Relaxed crystal structures

Ti3Be5 (P4/mmm), relaxed in r2SCAN:
{"group": "P4/mmm", "cell": {"a": 2.666, "c": 12.96}, "sites": [["Ti", "1a", 0, 0, 0], ["Be", "2h", 0.5, 0.5, 0.1393], ["Be", "2g", 0, 0, 0.2242], ["Ti", "2h", 0.5, 0.5, 0.3652], ["Be", "1b", 0, 0, 0.5]]}

TiCrBe2 (P4/mmm), relaxed in r2SCAN:
{"group": "P4/mmm", "cell": {"a": 2.905, "c": 5.537}, "sites": [["Ti", "1a", 0, 0, 0], ["Cr", "1b", 0, 0, 0.5], ["Be", "2h", 0.5, 0.5, 0.2869]]}

TiCrBe2 (P4/mmm), no spin, relaxed in r2SCAN:
{"group": "P4/mmm", "cell": {"a": 2.936, "c": 5.123}, "sites": [["Ti", "1a", 0, 0, 0], ["Cr", "1b", 0, 0, 0.5], ["Be", "2h", 0.5, 0.5, 0.2899]]}

TiCoBe3 (P4/mmm), relaxed in r2SCAN:
{"group": "P4/mmm", "cell": {"a": 2.627, "c": 14.631}, "sites": [["Be", "1a", 0, 0, 0], ["Ti", "2h", 0.5, 0.5, 0.122], ["Be", "2g", 0, 0, 0.2506], ["Be", "2h", 0.5, 0.5, 0.3333], ["Co", "2g", 0, 0, 0.4122], ["Be", "1d", 0.5, 0.5, 0.5]]}

Ti2Al5Si (P4/mmm), relaxed in r2SCAN:
{"group": "P4/mmm", "cell": {"a": 3.768, "c": 8.574}, "sites": [["Ti", "1a", 0, 0, 0], ["Si", "1c", 0.5, 0.5, 0], ["Al", "4i", 0, 0.5, 0.2515], ["Ti", "1d", 0.5, 0.5, 0.5], ["Al", "1b", 0, 0, 0.5]]}

Ti2BeAl4Si (P4/mmm), relaxed in r2SCAN:
{"group": "P4/mmm", "cell": {"a": 3.697, "c": 8.535}, "sites": [["Ti", "1a", 0, 0, 0], ["Si", "1c", 0.5, 0.5, 0], ["Al", "4i", 0, 0.5, 0.2602], ["Ti", "1d", 0.5, 0.5, 0.5], ["Be", "1b", 0, 0, 0.5]]}

TiBe2Si2 (P4/mmm), relaxed in r2SCAN:
{"group": "P4/mmm", "cell": {"a": 3.482, "c": 5.171}, "sites": [["Ti", "1a", 0, 0, 0], ["Be", "2e", 0, 0.5, 0.5], ["Si", "2h", 0.5, 0.5, 0.2215]]}

ZrBe2Si2 (P4/mmm), no spin, relaxed in r2SCAN:
{"group": "P4/mmm", "cell": {"a": 3.629, "c": 5.131}, "sites": [["Zr", "1a", 0, 0, 0], ["Be", "2e", 0, 0.5, 0.5], ["Si", "2h", 0.5, 0.5, 0.2296]]}

TiVBe3 (P4/mmm), relaxed in r2SCAN:
{"group": "P4/mmm", "cell": {"a": 2.596, "c": 16.192}, "sites": [["Be", "1a", 0, 0, 0], ["Ti", "2h", 0.5, 0.5, 0.1109], ["Be", "2g", 0, 0, 0.2243], ["Be", "2h", 0.5, 0.5, 0.2951], ["V", "2g", 0, 0, 0.3988], ["Be", "1d", 0.5, 0.5, 0.5]]}
